Relaxed structures: R-3m Sb(01-15) on R32 Ni3Se2(10-11)

4 cells of Sb(01-15) on 7 of Ni3Se2(10-11), with [3-411] along [2-31-1]; the film is strained by +1.2% and −4.0% in the plane and +0.8% along its normal. The learned potential PET-MAD placed the film on the substrate, for up to three pairs of terminations. DFT then relaxed up to 6 Å on each side of the interface, with the rest of the substrate held and the rest of the film rigid, and the same atoms of each slab alone.

The interface (Ni63Sb48Se42), relaxed in r2SCAN+rVV10:
153
Lattice="-8.4282 4.1897 0 -4.045 -12.569 0 0 0 36" pbc="T T F"
Se -11.52 -7.515 6.515
Se -7.33 -7.515 6.515
Se -3.141 -7.515 6.515
Se -7.379 -3.325 6.515
Se -3.189 -3.325 6.515
Se -7.427 0.864 6.515
Se -3.237 0.864 6.515
Ni -8.228 -9.632 6.825
Ni -4.038 -9.632 6.825
Ni -8.276 -5.442 6.825
Ni -4.086 -5.442 6.825
Ni -8.324 -1.253 6.825
Ni -4.134 -1.252 6.825
Ni -8.373 2.937 6.825
Ni -5.182 -11.675 7.662
Ni -9.42 -7.485 7.662
Ni -5.23 -7.485 7.662
Ni -9.469 -3.296 7.662
Ni -5.279 -3.296 7.662
Ni -1.089 -3.296 7.662
Ni -5.327 0.894 7.662
Se -9.442 -9.567 8.78
Se -5.252 -9.567 8.78
Ni -11.498 -8.408 8.755
Ni -7.308 -8.409 8.755
Ni -3.118 -8.408 8.755
Se -9.49 -5.377 8.78
Se -5.3 -5.377 8.78
Ni -7.356 -4.219 8.755
Ni -3.166 -4.219 8.755
Se -9.538 -1.188 8.78
Se -5.348 -1.188 8.78
Se -1.158 -1.188 8.78
Ni -7.404 -0.029 8.755
Ni -3.214 -0.029 8.755
Ni -8.327 -9.468 10.833
Ni -4.137 -9.468 10.833
Se -11.458 -7.343 10.805
Se -7.268 -7.343 10.805
Se -3.078 -7.343 10.805
Ni -8.376 -5.279 10.833
Ni -4.186 -5.279 10.833
Se -7.316 -3.153 10.805
Se -3.126 -3.153 10.805
Ni -8.424 -1.089 10.833
Ni -4.234 -1.089 10.833
Se -7.365 1.037 10.805
Se -3.175 1.037 10.805
Ni -8.472 3.101 10.833
Ni -5.142 -11.581 11.875
Ni -9.38 -7.391 11.875
Ni -5.19 -7.391 11.875
Ni -9.429 -3.202 11.875
Ni -5.239 -3.202 11.875
Ni -1.049 -3.202 11.875
Ni -5.287 0.988 11.875
Ni -11.477 -8.405 12.898
Ni -7.284 -8.426 12.925
Ni -3.108 -8.405 12.919
Se -9.448 -5.303 12.934
Ni -7.318 -4.235 12.896
Ni -3.154 -4.216 12.923
Se -9.499 -1.117 12.931
Se -1.12 -1.12 12.935
Ni -7.375 -0.034 12.891
Ni -3.203 -0.032 12.927
Se -9.4 -9.498 12.954
Se -5.199 -9.497 12.961
Se -5.239 -5.313 12.963
Se -5.304 -1.118 12.955
Se -11.447 -7.267 14.944
Ni -8.336 -1.076 14.938
Ni -8.318 -9.465 15.031
Se -7.186 -7.354 15.01
Se -3.062 -7.283 14.989
Ni -8.3 -5.289 14.951
Se -7.22 -3.164 14.985
Se -3.11 -3.068 14.966
Se -7.319 1.038 14.994
Se -3.144 1.072 14.994
Ni -8.429 3.14 14.953
Ni -4.1 -9.384 15.053
Ni -4.153 -5.2 15.063
Ni -4.243 -1.03 15.055
Ni -9.335 -7.399 16
Ni -9.34 -3.18 15.982
Ni -9.41 1.092 16.019
Ni -5.088 -11.474 16.086
Ni -5.195 -3.139 16.138
Ni -5.294 0.976 16.118
Ni -5.122 -7.308 16.174
Ni -11.386 -8.433 16.938
Se -9.499 -1.05 16.897
Se -9.379 -5.31 16.982
Ni -7.279 -8.435 17.121
Ni -2.923 -8.325 17.136
Ni -7.247 -4.341 17.118
Ni -3.055 -4.078 17.103
Se -0.998 -0.999 17.103
Ni -3.162 0.011 17.084
Se -9.385 -9.522 17.155
Se -5.034 -9.377 17.246
Se -5.078 -5.222 17.245
Ni -7.41 -0.184 17.213
Se -5.234 -1.087 17.26
Sb -8.21 -7.362 19.319
Sb -9.911 -3.158 19.348
Sb -2.283 -3.237 19.398
Sb -3.174 0.974 19.413
Sb -7.411 -4.59 19.683
Sb -8.296 -0.618 19.715
Sb -1.006 -0.717 20.23
Sb -6.081 -9.051 20.266
Sb -11.783 -6.26 21.076
Sb -5.676 -2.14 21.114
Sb -6.704 2.052 21.081
Sb -4.617 -6.241 21.163
Sb -9.568 -7.938 21.855
Sb -4.501 0.408 21.917
Sb -3.428 -3.725 21.98
Sb -10.802 -3.642 22.011
Sb -6.964 -9.331 23.026
Sb -8.131 -5.126 23.016
Sb -9.155 -0.92 22.96
Sb -1.815 -0.921 23.017
Sb -4.605 -10.917 23.634
Sb -5.844 -6.71 23.725
Sb -6.915 -2.565 23.689
Sb -7.941 1.631 23.655
Sb -10.507 -8.193 25.086
Sb -3.175 -8.193 25.086
Sb -4.271 -4.003 25.086
Sb -5.366 0.186 25.086
Sb -8.261 -9.828 25.887
Sb -9.357 -5.638 25.887
Sb -2.025 -5.638 25.887
Sb -3.12 -1.448 25.887
Sb -5.54 -11.207 26.924
Sb -6.636 -7.018 26.924
Sb -7.732 -2.828 26.924
Sb -8.828 1.362 26.924
Sb -11.718 -8.647 27.649
Sb -4.385 -8.648 27.649
Sb -5.481 -4.458 27.649
Sb -6.577 -0.268 27.649
Sb -8.937 -10.009 28.796
Sb -10.033 -5.819 28.796
Sb -2.701 -5.819 28.796
Sb -3.796 -1.629 28.796
Sb -7.766 -7.466 29.503
Sb -8.862 -3.276 29.503
Sb -1.53 -3.276 29.503
Sb -2.625 0.913 29.503

The strained slab of R-3m Sb(01-15) alone (Sb48), relaxed in r2SCAN+rVV10:
48
Lattice="-8.4282 4.1897 0 -4.045 -12.569 0 0 0 24" pbc="T T F"
Sb -8.507 -7.448 6.908
Sb -9.604 -3.256 6.909
Sb -2.272 -3.257 6.908
Sb -3.368 0.931 6.907
Sb -6.25 -9.094 7.64
Sb -7.347 -4.903 7.64
Sb -8.443 -0.712 7.64
Sb -1.11 -0.713 7.64
Sb -3.449 -10.442 8.717
Sb -4.546 -6.253 8.716
Sb -5.641 -2.062 8.716
Sb -6.737 2.127 8.716
Sb -9.659 -7.881 9.492
Sb -10.756 -3.691 9.492
Sb -3.424 -3.691 9.491
Sb -4.519 0.498 9.491
Sb -6.965 -9.273 10.492
Sb -8.061 -5.083 10.492
Sb -9.157 -0.893 10.492
Sb -1.824 -0.893 10.492
Sb -4.693 -10.898 11.245
Sb -5.789 -6.708 11.246
Sb -6.885 -2.518 11.245
Sb -7.98 1.671 11.245
Sb -10.482 -8.219 12.695
Sb -3.15 -8.219 12.695
Sb -4.246 -4.03 12.695
Sb -5.342 0.16 12.695
Sb -8.236 -9.854 13.496
Sb -9.332 -5.664 13.496
Sb -2 -5.664 13.496
Sb -3.095 -1.475 13.496
Sb -5.516 -11.234 14.534
Sb -6.612 -7.044 14.534
Sb -7.707 -2.854 14.534
Sb -8.803 1.335 14.534
Sb -11.693 -8.674 15.258
Sb -4.36 -8.674 15.258
Sb -5.456 -4.484 15.258
Sb -6.552 -0.295 15.258
Sb -8.912 -10.035 16.405
Sb -10.008 -5.845 16.405
Sb -2.676 -5.845 16.405
Sb -3.772 -1.656 16.405
Sb -7.741 -7.492 17.112
Sb -8.837 -3.303 17.112
Sb -1.505 -3.303 17.112
Sb -2.601 0.887 17.112
